Relaxed structures: P-3m1 ZrS2(0001) on P6322 CaTa4O11(11-20)

12 cells of ZrS2(0001) on 1 of CaTa4O11(11-20), with [1-210] along [1-100]; the film is strained by −2.6% and −3.6% in the plane and +2.6% along its normal. The learned potential PET-MAD placed the film on the substrate, for up to three pairs of terminations. DFT then relaxed up to 6 Å on each side of the interface, with the rest of the substrate held and the rest of the film rigid, and the same atoms of each slab alone.

The interface (12 Ca, 132 O, 96 S, 48 Ta and 48 Zr atoms), relaxed in r2SCAN+rVV10:
336
Lattice="10.7429 0 0 0 12.2757 0 0 0 56" pbc="T T F"
O 4.411 1.654 7.125
O 6.337 10.621 7.129
O 9.409 5.312 7.247
O 1.32 6.941 7.241
Ta 5.375 -0.001 7.677
O 6.992 0.91 8.046
O 3.749 11.377 8.057
Ta 3.685 3.005 8.348
Ca 7.361 3.242 8.29
O 6.97 5.642 8.261
O 3.769 6.638 8.271
Ca 3.389 9.039 8.302
Ta 7.066 9.264 8.347
O 2.285 4.222 8.372
O 8.464 8.045 8.363
O 5.163 4.028 8.656
O 5.585 8.247 8.662
Ta 8.939 5.995 8.77
Ta 1.804 6.277 8.767
O 9.233 0.004 8.972
O 1.512 12.274 8.974
Ta 5.373 6.138 9.221
O 0.001 6.135 9.561
O 5.378 12.271 9.618
O 8.783 4.226 9.669
O 1.95 8.054 9.66
O 3.383 1.999 9.834
O 7.375 10.27 9.829
Ta -0.001 -0.001 10.144
Ta 7.479 0.179 10.068
Ta 3.265 12.1 10.068
O 7.626 2.018 10.284
O 3.116 10.26 10.288
O 10.436 1.911 10.594
O 4.226 5.542 10.604
O 6.528 6.726 10.602
O 0.307 10.365 10.592
O 1.796 5.721 11.135
O 8.953 6.561 11.138
O 1.792 0.446 11.234
O 8.951 11.832 11.234
Ta 9.021 3.133 11.283
Ta 1.722 9.14 11.281
Ca 1.727 3.035 11.379
Ca 9.018 9.238 11.385
O 6.713 0.038 11.926
O 10.499 4.184 11.919
O 0.245 8.094 11.922
O 4.034 12.24 11.926
Ta 0.004 6.138 12
O 7.66 4.26 12.164
O 3.085 8.014 12.159
Ta 3.416 6.071 12.311
Ta 7.337 6.202 12.312
O 5.371 6.138 12.744
O 0 0 12.774
O 8.717 1.916 12.802
O 3.262 4.186 12.761
O 7.478 8.091 12.76
O 2.026 10.359 12.802
Ta 1.932 0 13.194
Ta 8.811 0 13.194
O 2.318 1.916 13.309
O 8.425 10.359 13.309
Ta 5.371 0 13.44
O 1.33 6.138 13.542
O 9.413 6.138 13.542
O 5.079 1.916 13.716
O 5.664 10.359 13.716
O 7.162 0.428 14.31
Ta 3.581 3.069 14.31
Ca 7.162 3.069 14.31
O 7.162 5.71 14.31
O 3.581 6.566 14.31
Ca 3.581 9.207 14.31
Ta 7.162 9.207 14.31
O 3.581 11.848 14.31
O 5.079 4.222 14.903
O 5.664 8.054 14.903
O 1.33 0 15.078
O 9.413 0 15.078
Ta 5.371 6.138 15.18
O 2.318 4.222 15.31
O 8.425 8.054 15.31
Ta 1.932 6.138 15.425
Ta 8.811 6.138 15.425
O 8.717 4.222 15.817
O 0 6.138 15.845
O 2.026 8.054 15.817
O 5.371 0 15.875
O 3.346 1.916 15.903
O 7.397 10.359 15.903
Ta 3.439 0 16.295
Ta 7.303 0 16.295
O 7.69 1.916 16.41
O 3.053 10.359 16.41
Ta 0 0 16.541
O 4.041 6.138 16.643
O 6.702 6.138 16.643
O 10.45 1.916 16.818
O 0.293 10.359 16.818
O 1.79 0.428 17.411
Ca 1.79 3.069 17.411
Ta 8.952 3.069 17.411
O 1.79 5.71 17.411
O 8.952 6.566 17.411
Ta 1.79 9.207 17.411
Ca 8.952 9.207 17.411
O 8.952 11.848 17.411
O 10.45 4.222 18.004
O 0.293 8.054 18.004
O 4.041 0 18.179
O 6.702 0 18.179
Ta 0 6.138 18.281
O 7.69 4.222 18.411
O 3.053 8.054 18.411
Ta 3.439 6.138 18.526
Ta 7.303 6.138 18.526
O 3.346 4.222 18.918
O 5.371 6.138 18.947
O 7.397 8.054 18.918
O 0 0 18.976
O 8.717 1.916 19.004
O 2.026 10.359 19.004
Ta 1.932 0 19.397
Ta 8.811 0 19.397
O 2.318 1.916 19.512
O 8.425 10.359 19.512
Ta 5.371 0 19.642
O 1.33 6.138 19.744
O 9.413 6.138 19.744
O 5.079 1.916 19.919
O 5.664 10.359 19.919
O 7.161 5.634 20.477
O 3.605 6.627 20.474
O 7.134 0.433 20.554
Ta 3.566 3.04 20.562
Ca 7.184 3.008 20.577
Ta 7.184 9.216 20.556
Ca 3.573 9.309 20.591
O 3.603 11.894 20.613
O 5.092 4.214 21.059
O 5.66 8.06 21.079
O 1.175 12.161 21.168
O 9.346 0.084 21.317
Ta 5.386 6.134 21.254
O 2.355 4.246 21.533
O 8.409 8.03 21.515
Ta 8.742 6.091 21.584
Ta 2.032 6.202 21.579
O 0.023 6.18 22.025
O 7.385 10.354 22.122
O 3.46 1.911 22.173
O 8.749 4.272 22.152
O 2.107 8.032 22.151
O 5.507 0.005 22.379
Ta 7.457 12.27 22.582
O 4.093 6.048 22.746
O 6.715 6.208 22.74
Ta 0.067 12.253 22.689
Ta 3.683 0.023 22.761
O 7.734 1.956 22.76
O 3.195 10.37 22.822
O 10.447 1.918 23.129
O 0.447 10.319 23.123
O 1.791 0.51 23.488
O 1.831 5.745 23.543
O 9.121 11.621 23.541
O 8.97 6.575 23.554
Ta 8.968 3.004 23.884
Ca 1.848 3.176 23.902
Ta 1.924 9.29 23.895
Ta 0.031 6.158 23.995
Ca 8.976 9.108 23.993
O 10.497 4.337 24.493
O 0.348 7.952 24.53
O 7.096 12.236 24.517
Ta 3.626 6.133 24.617
Ta 7.186 6.127 24.616
O 3.833 0.103 24.65
O 7.879 4.399 24.854
O 2.973 7.878 24.869
O 5.406 6.101 25.232
O 0.045 12.273 25.251
Ta 1.985 0.196 25.417
O 8.795 1.903 25.357
O 2.989 4.667 25.43
O 2.078 10.396 25.367
Ta 8.803 12.104 25.428
O 7.786 7.6 25.453
O 2.038 1.941 25.818
O 8.733 10.37 25.891
S 5.428 0.029 28.088
S 8.998 0.077 28.109
S 0.04 3.094 28.089
S 3.64 3.118 28.102
S 7.23 3.113 28.107
S 1.856 6.177 28.055
S 5.43 6.173 28.13
S 8.992 6.169 28.059
S 0.047 9.281 28.07
S 3.653 9.257 28.084
S 7.198 9.261 28.108
S 1.848 12.27 28.096
Zr 0.056 5.178 29.529
Zr 1.846 8.226 29.528
Zr 8.997 8.229 29.531
Zr 1.85 2.137 29.571
Zr 5.423 2.1 29.567
Zr 9.006 2.143 29.642
Zr 3.643 5.159 29.596
Zr 7.212 5.162 29.603
Zr 5.428 8.22 29.587
Zr 0.048 11.256 29.636
Zr 3.666 11.277 29.613
Zr 7.185 11.282 29.608
S 0.054 7.215 31.035
S 0.071 1.064 31.067
S 3.621 1.069 31.065
S 7.215 1.072 31.087
S 5.426 4.138 31.093
S 1.829 4.153 31.066
S 9.026 4.18 31.094
S 3.611 7.221 31.074
S 7.236 7.22 31.078
S 1.847 10.27 31.075
S 5.423 10.274 31.11
S 9 10.274 31.077
S 1.844 0.059 34.03
S 5.425 0.059 34.03
S 9.006 0.059 34.03
S 0.054 3.128 34.03
S 3.635 3.128 34.03
S 7.216 3.128 34.03
S 1.844 6.197 34.03
S 5.425 6.197 34.03
S 9.006 6.197 34.03
S 0.054 9.266 34.03
S 3.635 9.266 34.03
S 7.216 9.266 34.03
Zr 1.846 2.113 35.526
Zr 5.427 2.113 35.526
Zr 9.008 2.113 35.526
Zr 0.055 5.182 35.526
Zr 3.636 5.182 35.526
Zr 7.217 5.182 35.526
Zr 1.846 8.251 35.526
Zr 5.427 8.251 35.526
Zr 9.008 8.251 35.526
Zr 0.055 11.32 35.526
Zr 3.636 11.32 35.526
Zr 7.217 11.32 35.526
S 0.053 1.095 37.02
S 3.634 1.095 37.02
S 7.215 1.095 37.02
S 1.844 4.164 37.02
S 5.425 4.164 37.02
S 9.005 4.164 37.02
S 0.053 7.233 37.02
S 3.634 7.233 37.02
S 7.215 7.233 37.02
S 1.844 10.302 37.02
S 5.425 10.302 37.02
S 9.005 10.302 37.02
S 1.844 0.059 40.036
S 5.425 0.059 40.036
S 9.006 0.059 40.036
S 0.054 3.128 40.036
S 3.635 3.128 40.036
S 7.216 3.128 40.036
S 1.844 6.197 40.036
S 5.425 6.197 40.036
S 9.006 6.197 40.036
S 0.054 9.266 40.036
S 3.635 9.266 40.036
S 7.216 9.266 40.036
Zr 1.846 2.113 41.532
Zr 5.427 2.113 41.532
Zr 9.008 2.113 41.532
Zr 0.055 5.182 41.532
Zr 3.636 5.182 41.532
Zr 7.217 5.182 41.532
Zr 1.846 8.251 41.532
Zr 5.427 8.251 41.532
Zr 9.008 8.251 41.532
Zr 0.055 11.32 41.532
Zr 3.636 11.32 41.532
Zr 7.217 11.32 41.532
S 0.053 1.095 43.026
S 3.634 1.095 43.026
S 7.215 1.095 43.026
S 1.844 4.164 43.026
S 5.425 4.164 43.026
S 9.005 4.164 43.026
S 0.053 7.233 43.026
S 3.634 7.233 43.026
S 7.215 7.233 43.026
S 1.844 10.302 43.026
S 5.425 10.302 43.026
S 9.005 10.302 43.026
S 1.842 0.088 45.943
S 5.423 0.088 45.943
S 9.004 0.088 45.943
S 0.052 3.157 45.943
S 3.633 3.157 45.943
S 7.214 3.157 45.943
S 1.842 6.226 45.943
S 5.423 6.226 45.943
S 9.004 6.226 45.943
S 0.052 9.295 45.943
S 3.633 9.295 45.943
S 7.214 9.295 45.943
Zr 1.841 2.135 47.43
Zr 5.422 2.135 47.43
Zr 9.003 2.135 47.43
Zr 0.051 5.203 47.43
Zr 3.632 5.203 47.43
Zr 7.213 5.203 47.43
Zr 1.841 8.272 47.43
Zr 5.422 8.272 47.43
Zr 9.003 8.272 47.43
Zr 0.051 11.341 47.43
Zr 3.632 11.341 47.43
Zr 7.213 11.341 47.43
S 0.05 1.121 48.924
S 3.631 1.121 48.924
S 7.212 1.121 48.924
S 1.841 4.19 48.924
S 5.421 4.19 48.924
S 9.002 4.19 48.924
S 0.05 7.259 48.924
S 3.631 7.259 48.924
S 7.212 7.259 48.924
S 1.841 10.328 48.924
S 5.421 10.328 48.924
S 9.002 10.328 48.924

The strained slab of P-3m1 ZrS2(0001) alone (96 S and 48 Zr atoms), relaxed in r2SCAN+rVV10:
144
Lattice="10.7429 0 0 0 12.2757 0 0 0 34.56" pbc="T T F"
S 1.384 1.24 6.867
S 4.965 1.24 6.866
S 8.547 1.24 6.866
S 3.175 4.309 6.867
S 6.756 4.309 6.867
S 10.337 4.309 6.867
S 1.384 7.378 6.867
S 4.965 7.378 6.867
S 8.546 7.377 6.867
S 3.175 10.446 6.867
S 6.756 10.446 6.866
S 10.337 10.447 6.867
Zr 3.174 0.222 8.36
Zr 6.755 0.221 8.359
Zr 10.336 0.222 8.361
Zr 1.384 3.29 8.359
Zr 4.965 3.29 8.36
Zr 8.546 3.291 8.359
Zr 3.175 6.359 8.361
Zr 6.755 6.359 8.36
Zr 10.336 6.359 8.361
Zr 1.384 9.428 8.36
Zr 4.965 9.428 8.36
Zr 8.546 9.428 8.359
S 3.175 2.274 9.853
S 6.756 2.274 9.853
S 10.337 2.274 9.853
S 1.384 5.342 9.853
S 4.965 5.342 9.853
S 8.546 5.342 9.853
S 3.175 8.412 9.853
S 6.756 8.412 9.853
S 10.337 8.412 9.853
S 1.385 11.481 9.853
S 4.965 11.481 9.853
S 8.546 11.481 9.853
S 1.385 1.266 12.786
S 4.966 1.266 12.786
S 8.547 1.266 12.786
S 3.176 4.335 12.786
S 6.757 4.335 12.786
S 10.338 4.335 12.786
S 1.385 7.404 12.786
S 4.966 7.404 12.786
S 8.547 7.404 12.786
S 3.176 10.473 12.786
S 6.757 10.473 12.786
S 10.338 10.473 12.786
Zr 3.177 0.251 14.281
Zr 6.758 0.251 14.281
Zr 10.339 0.251 14.281
Zr 1.387 3.32 14.281
Zr 4.968 3.32 14.281
Zr 8.549 3.32 14.281
Zr 3.177 6.389 14.281
Zr 6.758 6.389 14.281
Zr 10.339 6.389 14.281
Zr 1.387 9.458 14.281
Zr 4.968 9.458 14.281
Zr 8.549 9.458 14.281
S 3.175 2.302 15.776
S 6.756 2.302 15.776
S 10.337 2.302 15.776
S 1.385 5.371 15.776
S 4.966 5.371 15.776
S 8.546 5.371 15.776
S 3.175 8.44 15.776
S 6.756 8.44 15.776
S 10.337 8.44 15.776
S 1.385 11.509 15.776
S 4.966 11.509 15.776
S 8.546 11.509 15.776
S 1.385 1.266 18.792
S 4.966 1.266 18.792
S 8.547 1.266 18.792
S 3.176 4.335 18.792
S 6.757 4.335 18.792
S 10.338 4.335 18.792
S 1.385 7.404 18.792
S 4.966 7.404 18.792
S 8.547 7.404 18.792
S 3.176 10.473 18.792
S 6.757 10.473 18.792
S 10.338 10.473 18.792
Zr 3.177 0.251 20.287
Zr 6.758 0.251 20.287
Zr 10.339 0.251 20.287
Zr 1.387 3.32 20.287
Zr 4.968 3.32 20.287
Zr 8.549 3.32 20.287
Zr 3.177 6.389 20.287
Zr 6.758 6.389 20.287
Zr 10.339 6.389 20.287
Zr 1.387 9.458 20.287
Zr 4.968 9.458 20.287
Zr 8.549 9.458 20.287
S 3.175 2.302 21.782
S 6.756 2.302 21.782
S 10.337 2.302 21.782
S 1.385 5.371 21.782
S 4.966 5.371 21.782
S 8.546 5.371 21.782
S 3.175 8.44 21.782
S 6.756 8.44 21.782
S 10.337 8.44 21.782
S 1.385 11.509 21.782
S 4.966 11.509 21.782
S 8.546 11.509 21.782
S 1.383 1.295 24.698
S 4.964 1.295 24.698
S 8.545 1.295 24.698
S 3.174 4.364 24.698
S 6.755 4.364 24.698
S 10.336 4.364 24.698
S 1.383 7.433 24.698
S 4.964 7.433 24.698
S 8.545 7.433 24.698
S 3.174 10.502 24.698
S 6.755 10.502 24.698
S 10.336 10.502 24.698
Zr 3.173 0.273 26.185
Zr 6.754 0.273 26.185
Zr 10.335 0.273 26.185
Zr 1.382 3.341 26.185
Zr 4.963 3.341 26.185
Zr 8.544 3.341 26.185
Zr 3.173 6.41 26.185
Zr 6.754 6.41 26.185
Zr 10.335 6.41 26.185
Zr 1.382 9.479 26.185
Zr 4.963 9.479 26.185
Zr 8.544 9.479 26.185
S 3.172 2.328 27.68
S 6.753 2.328 27.68
S 10.334 2.328 27.68
S 1.382 5.397 27.68
S 4.963 5.397 27.68
S 8.543 5.397 27.68
S 3.172 8.466 27.68
S 6.753 8.466 27.68
S 10.334 8.466 27.68
S 1.382 11.535 27.68
S 4.963 11.535 27.68
S 8.543 11.535 27.68

The interface (12 Ca, 132 O, 96 S, 48 Ta and 48 Zr atoms), relaxed in r2SCAN+rVV10:
336
Lattice="10.7429 0 0 0 12.2757 0 0 0 56" pbc="T T F"
O 1.983 4.769 6.985
O 8.697 7.563 7.046
O 2.785 1.218 7.627
O 7.842 10.995 7.687
O 8.667 4.186 7.96
O 1.931 8.107 7.978
Ta 8.698 6.116 8.112
Ta 1.929 6.174 8.106
O 5.326 0.01 8.154
Ca 1.54 2.941 8.304
O 10.681 6.133 8.413
Ca 9.132 9.335 8.432
O 7.667 1.763 8.572
O 2.982 10.507 8.595
Ta 7.121 0.006 8.747
O 10.337 1.727 8.695
O 0.325 10.58 8.731
Ta 3.526 12.258 8.741
O 6.87 6.218 8.846
O 3.664 6.14 8.972
Ta 10.719 0.029 9.408
Ta 8.74 3.124 9.605
Ta 1.848 9.158 9.623
O 1.789 0.527 9.825
O 8.907 11.811 9.827
O 1.652 5.329 9.866
O 8.924 6.783 9.931
O 0.397 8.047 10.233
O 10.189 4.198 10.252
O 4.022 0.112 10.649
O 7.52 4.226 10.597
O 6.646 12.14 10.634
Ta 10.678 6.1 10.671
Ta 7.062 6.22 10.743
O 3.058 8.116 10.662
Ta 3.285 6.057 10.875
O 5.243 6.164 11.13
O 8.643 1.877 11.191
O 1.964 10.438 11.196
O 3.452 4.225 11.344
O 7.225 8.051 11.305
O 10.72 0.056 11.394
Ta 2.003 0.028 11.816
Ta 8.716 12.262 11.82
O 2.342 1.89 11.972
O 8.379 10.402 11.95
O 1.395 6.212 12.06
Ta 5.355 12.267 12.115
O 9.559 6.038 12.213
O 5.101 1.914 12.362
O 5.634 10.356 12.377
O 7.147 5.731 12.822
O 7.152 0.492 12.915
Ta 3.578 3.072 12.885
Ca 7.159 3.143 12.859
O 3.589 6.582 12.88
Ca 3.574 9.15 12.863
Ta 7.166 9.179 12.871
O 3.57 11.773 12.917
O 5.079 4.222 13.496
O 5.664 8.054 13.496
O 1.33 0 13.67
O 9.413 0 13.67
Ta 5.371 6.138 13.773
O 2.318 4.222 13.903
O 8.425 8.054 13.903
Ta 1.932 6.138 14.018
Ta 8.811 6.138 14.018
O 8.717 4.222 14.41
O 0 6.138 14.438
O 2.026 8.054 14.41
O 5.371 0 14.468
O 3.346 1.916 14.496
O 7.397 10.359 14.496
Ta 3.439 0 14.888
Ta 7.303 0 14.888
O 7.69 1.916 15.003
O 3.053 10.359 15.003
Ta 0 0 15.133
O 4.041 6.138 15.236
O 6.702 6.138 15.236
O 10.45 1.916 15.41
O 0.293 10.359 15.41
O 1.79 0.428 16.004
Ca 1.79 3.069 16.004
Ta 8.952 3.069 16.004
O 1.79 5.71 16.004
O 8.952 6.566 16.004
Ta 1.79 9.207 16.004
Ca 8.952 9.207 16.004
O 8.952 11.848 16.004
O 10.45 4.222 16.597
O 0.293 8.054 16.597
O 4.041 0 16.771
O 6.702 0 16.771
Ta 0 6.138 16.874
O 7.69 4.222 17.004
O 3.053 8.054 17.004
Ta 3.439 6.138 17.119
Ta 7.303 6.138 17.119
O 3.346 4.222 17.511
O 5.371 6.138 17.539
O 7.397 8.054 17.511
O 0 0 17.569
O 8.717 1.916 17.597
O 2.026 10.359 17.597
Ta 1.932 0 17.989
Ta 8.811 0 17.989
O 2.318 1.916 18.104
O 8.425 10.359 18.104
Ta 5.371 0 18.235
O 1.33 6.138 18.337
O 9.413 6.138 18.337
O 5.079 1.916 18.512
O 5.664 10.359 18.512
O 7.162 0.428 19.105
Ta 3.581 3.069 19.105
Ca 7.162 3.069 19.105
O 7.162 5.71 19.105
O 3.581 6.566 19.105
Ca 3.581 9.207 19.105
Ta 7.162 9.207 19.105
O 3.581 11.848 19.105
O 5.079 4.222 19.698
O 5.664 8.054 19.698
O 1.33 0 19.873
O 9.413 0 19.873
Ta 5.371 6.138 19.975
O 2.318 4.222 20.105
O 8.425 8.054 20.105
Ta 1.932 6.138 20.22
Ta 8.811 6.138 20.22
O 10.738 6.131 20.493
O 8.744 4.169 20.584
O 1.982 8.104 20.578
O 5.385 12.244 20.59
O 3.292 1.939 20.679
O 7.421 10.326 20.691
Ta 7.322 12.237 21.038
Ta 3.414 0.035 21.064
O 7.686 1.876 21.246
O 3.051 10.396 21.262
Ta 0.017 0.017 21.397
O 6.69 6.047 21.458
O 3.992 6.202 21.463
O 0.25 10.34 21.537
O 10.469 1.95 21.563
Ca 1.699 3.147 22.068
Ta 8.98 3.072 22.145
Ca 9.014 9.133 22.083
Ta 1.713 9.226 22.13
O 1.74 5.745 22.182
O 8.962 6.509 22.175
O 8.947 11.801 22.191
O 1.815 0.43 22.284
O 4.239 0.32 22.78
O 10.404 4.237 22.912
O 0.297 8.032 22.869
O 6.755 12.039 22.951
O 7.617 4.127 23.12
O 3.071 8.159 23.133
O 7.142 8.113 23.274
Ta 7.393 5.985 23.359
Ta 10.719 6.146 23.416
Ta 3.298 6.302 23.354
O 3.412 4.134 23.466
O 10.642 0.051 23.677
O 8.674 1.89 23.807
O 5.337 6.122 23.783
O 1.902 10.383 23.805
Ta 8.58 0.005 24.149
Ta 5.268 0 24.312
O 8.458 10.2 24.378
Ta 1.724 12.225 24.402
O 1.529 6.077 24.488
O 9.161 6.262 24.478
O 5.404 10.207 24.468
O 5.135 2.078 24.564
O 2.172 1.948 24.666
Ta 6.936 9.182 24.736
Ta 3.65 3.093 24.935
Ca 3.317 9.334 25.222
O 3.63 11.899 25.215
O 6.901 0.39 25.281
Ca 7.257 2.95 25.311
O 6.96 5.274 25.29
O 3.764 7.024 25.307
Ta 5.364 6.153 25.844
O 6.468 7.815 25.916
O 9.285 12.158 25.899
O 4.42 4.43 26.047
O 1.068 11.941 26.075
Zr 10.331 12.195 27.488
S 10.509 9.708 27.645
S 8.421 1.739 27.779
S 6.736 10.307 27.765
S 4.898 1.385 27.973
S 3.175 10.373 28.012
S 1.506 1.494 28.158
S 8.576 7.12 28.174
S 4.925 7.155 28.236
S 6.732 4.321 28.306
S 1.5 7.157 28.307
S 10.436 4.237 28.388
S 3.105 4.257 28.507
Zr 6.834 0.255 29.134
Zr 8.638 9.406 29.325
Zr 5.039 9.397 29.493
Zr 3.123 0.172 29.562
Zr 1.423 9.404 29.639
Zr 4.972 3.239 29.803
Zr 6.843 6.287 29.83
Zr 10.374 6.322 29.77
Zr 8.665 3.205 29.876
Zr 3.145 6.267 29.973
S 9.055 11.721 29.996
Zr 1.334 3.182 30.072
S 5.166 11.488 30.799
S 6.798 1.97 31.036
S 6.862 8.538 30.987
S 1.448 11.421 30.967
S 3.312 8.495 31.119
S 10.279 8.518 31.062
S 3.26 2.061 31.262
S 5.059 5.255 31.327
S 8.578 5.317 31.304
S 10.285 2.215 31.359
S 1.347 5.364 31.419
S 1.427 1.225 34.166
S 5.008 1.225 34.166
S 8.589 1.225 34.166
S 3.218 4.294 34.166
S 6.799 4.294 34.166
S 10.38 4.294 34.166
S 1.427 7.363 34.166
S 5.008 7.363 34.166
S 8.589 7.363 34.166
S 3.218 10.432 34.166
S 6.799 10.432 34.166
S 10.38 10.432 34.166
Zr 3.219 0.21 35.661
Zr 6.8 0.21 35.661
Zr 10.381 0.21 35.661
Zr 1.428 3.279 35.661
Zr 5.009 3.279 35.661
Zr 8.59 3.279 35.661
Zr 3.219 6.348 35.661
Zr 6.8 6.348 35.661
Zr 10.381 6.348 35.661
Zr 1.428 9.417 35.661
Zr 5.009 9.417 35.661
Zr 8.59 9.417 35.661
S 3.217 2.261 37.156
S 6.798 2.261 37.156
S 10.379 2.261 37.156
S 1.426 5.33 37.156
S 5.007 5.33 37.156
S 8.588 5.33 37.156
S 3.217 8.399 37.156
S 6.798 8.399 37.156
S 10.379 8.399 37.156
S 1.426 11.468 37.156
S 5.007 11.468 37.156
S 8.588 11.468 37.156
S 1.427 1.225 40.172
S 5.008 1.225 40.172
S 8.589 1.225 40.172
S 3.218 4.294 40.172
S 6.799 4.294 40.172
S 10.38 4.294 40.172
S 1.427 7.363 40.172
S 5.008 7.363 40.172
S 8.589 7.363 40.172
S 3.218 10.432 40.172
S 6.799 10.432 40.172
S 10.38 10.432 40.172
Zr 3.219 0.21 41.668
Zr 6.8 0.21 41.668
Zr 10.381 0.21 41.668
Zr 1.428 3.279 41.668
Zr 5.009 3.279 41.668
Zr 8.59 3.279 41.668
Zr 3.219 6.348 41.668
Zr 6.8 6.348 41.668
Zr 10.381 6.348 41.668
Zr 1.428 9.417 41.668
Zr 5.009 9.417 41.668
Zr 8.59 9.417 41.668
S 3.217 2.261 43.162
S 6.798 2.261 43.162
S 10.379 2.261 43.162
S 1.426 5.33 43.162
S 5.007 5.33 43.162
S 8.588 5.33 43.162
S 3.217 8.399 43.162
S 6.798 8.399 43.162
S 10.379 8.399 43.162
S 1.426 11.468 43.162
S 5.007 11.468 43.162
S 8.588 11.468 43.162
S 1.425 1.254 46.079
S 5.006 1.254 46.079
S 8.587 1.254 46.079
S 3.216 4.323 46.079
S 6.796 4.323 46.079
S 10.377 4.323 46.079
S 1.425 7.392 46.079
S 5.006 7.392 46.079
S 8.587 7.392 46.079
S 3.216 10.46 46.079
S 6.796 10.46 46.079
S 10.377 10.46 46.079
Zr 3.215 0.231 47.566
Zr 6.796 0.231 47.566
Zr 10.377 0.231 47.566
Zr 1.424 3.3 47.566
Zr 5.005 3.3 47.566
Zr 8.586 3.3 47.566
Zr 3.215 6.369 47.566
Zr 6.796 6.369 47.566
Zr 10.377 6.369 47.566
Zr 1.424 9.438 47.566
Zr 5.005 9.438 47.566
Zr 8.586 9.438 47.566
S 3.214 2.287 49.06
S 6.795 2.287 49.06
S 10.376 2.287 49.06
S 1.423 5.356 49.06
S 5.004 5.356 49.06
S 8.585 5.356 49.06
S 3.214 8.425 49.06
S 6.795 8.425 49.06
S 10.376 8.425 49.06
S 1.423 11.494 49.06
S 5.004 11.494 49.06
S 8.585 11.494 49.06
